Relaxed structures: Ag(111) on Y2Si2O7(110) (thortveitite structure)

The metal film is strained to fit the substrate, and the learned potential PET-MAD placed it. DFT then relaxed the substrate's upper half and the film's two nearest planes, with the rest of the film rigid.

The substrate's slab alone (42 O, 12 Si and 12 Y atoms), relaxed in r2SCAN+rVV10:
66
Lattice="4.7169 0 0 -2.098 16.8139 0 0 0 30.1754" pbc="T T F"
O 0.268 0.73 5.5
O -0.432 6.335 5.5
O -1.131 11.94 5.5
O 1.794 3.027 5.726
O 1.095 8.632 5.726
O 0.396 14.237 5.726
Y 2.767 4.925 6.073
Y 2.067 10.529 6.073
Y 1.368 16.134 6.073
Si 1.117 1.747 6.428
Si 0.417 7.352 6.428
Si -0.282 12.956 6.428
O 2.238 0.748 7.148
O 1.538 6.352 7.148
O 0.839 11.957 7.148
O 0.198 2.3 7.691
O -0.501 7.905 7.691
O -1.201 13.51 7.691
O 3.421 4.511 8.093
O 2.721 10.116 8.093
O 2.022 15.721 8.093
Si 4.29 3.315 8.805
Si 3.591 8.92 8.805
Si 2.891 14.525 8.805
Y 2.631 0.303 9.303
Y 1.932 5.907 9.303
Y 1.233 11.512 9.303
O 3.341 2.366 9.723
O 0.745 4.018 9.692
O 2.642 7.971 9.723
O 0.046 9.622 9.692
O 1.942 13.575 9.723
O -0.653 15.227 9.692
O 1.195 1.028 10.86
O 0.496 6.633 10.86
O -0.203 12.238 10.86
O 3.05 5.043 11.071
O 2.351 10.648 11.071
O 1.652 16.252 11.071
Y 1.903 3.099 11.366
Y 1.204 8.704 11.366
Y 0.504 14.308 11.366
Si 0.271 0.13 11.861
Si -0.428 5.734 11.861
Si -1.127 11.339 11.861
O 0.448 4.55 12.581
O -0.252 10.154 12.581
O -0.951 15.759 12.581
O 4.449 1.223 12.953
O 3.75 6.828 12.953
O 3.051 12.433 12.953
O 2.36 2.7 13.512
O 1.661 8.304 13.512
O 0.962 13.909 13.512
Si 3.509 1.728 14.223
Si 2.81 7.333 14.223
Si 2.111 12.938 14.223
Y 1.15 4.149 14.583
Y 0.451 9.753 14.583
Y -0.248 15.358 14.583
O 2.862 0.423 14.91
O 2.163 6.028 14.91
O 1.463 11.633 14.91
O 4.336 2.751 15.165
O 3.637 8.355 15.165
O 2.937 13.96 15.165

The strained film alone (44 Ag atoms), relaxed in r2SCAN+rVV10:
44
Lattice="4.7169 0 0 -2.098 16.8139 0 0 0 30.1754" pbc="T T F"
Ag 3.635 1.456 17.367
Ag 1.3 2.984 17.367
Ag 3.683 4.513 17.367
Ag 1.348 6.041 17.367
Ag 3.73 7.57 17.367
Ag 1.395 9.098 17.367
Ag -0.94 10.627 17.367
Ag 1.442 12.155 17.367
Ag -0.892 13.684 17.367
Ag 1.49 15.213 17.367
Ag -0.845 16.741 17.367
Ag 0.657 1.468 19.701
Ag 3.039 2.996 19.701
Ag 0.704 4.525 19.701
Ag 3.086 6.053 19.701
Ag 0.751 7.582 19.701
Ag 3.134 9.111 19.701
Ag 0.799 10.639 19.701
Ag 3.181 12.168 19.701
Ag 0.846 13.696 19.701
Ag -1.489 15.225 19.701
Ag 0.894 16.753 19.701
Ag 2.391 1.479 22.023
Ag 0.056 3.008 22.023
Ag 2.438 4.536 22.023
Ag 0.104 6.065 22.023
Ag 2.486 7.593 22.023
Ag 0.151 9.122 22.023
Ag 2.533 10.65 22.023
Ag 0.198 12.179 22.023
Ag 2.58 13.707 22.023
Ag 0.246 15.236 22.023
Ag -2.089 16.764 22.023
Ag 3.963 1.479 24.375
Ag 1.629 3.008 24.375
Ag 4.011 4.536 24.375
Ag 1.676 6.065 24.375
Ag -0.659 7.593 24.375
Ag 1.723 9.122 24.375
Ag -0.611 10.65 24.375
Ag 1.771 12.179 24.375
Ag -0.564 13.707 24.375
Ag 1.818 15.236 24.375
Ag -0.517 16.764 24.375
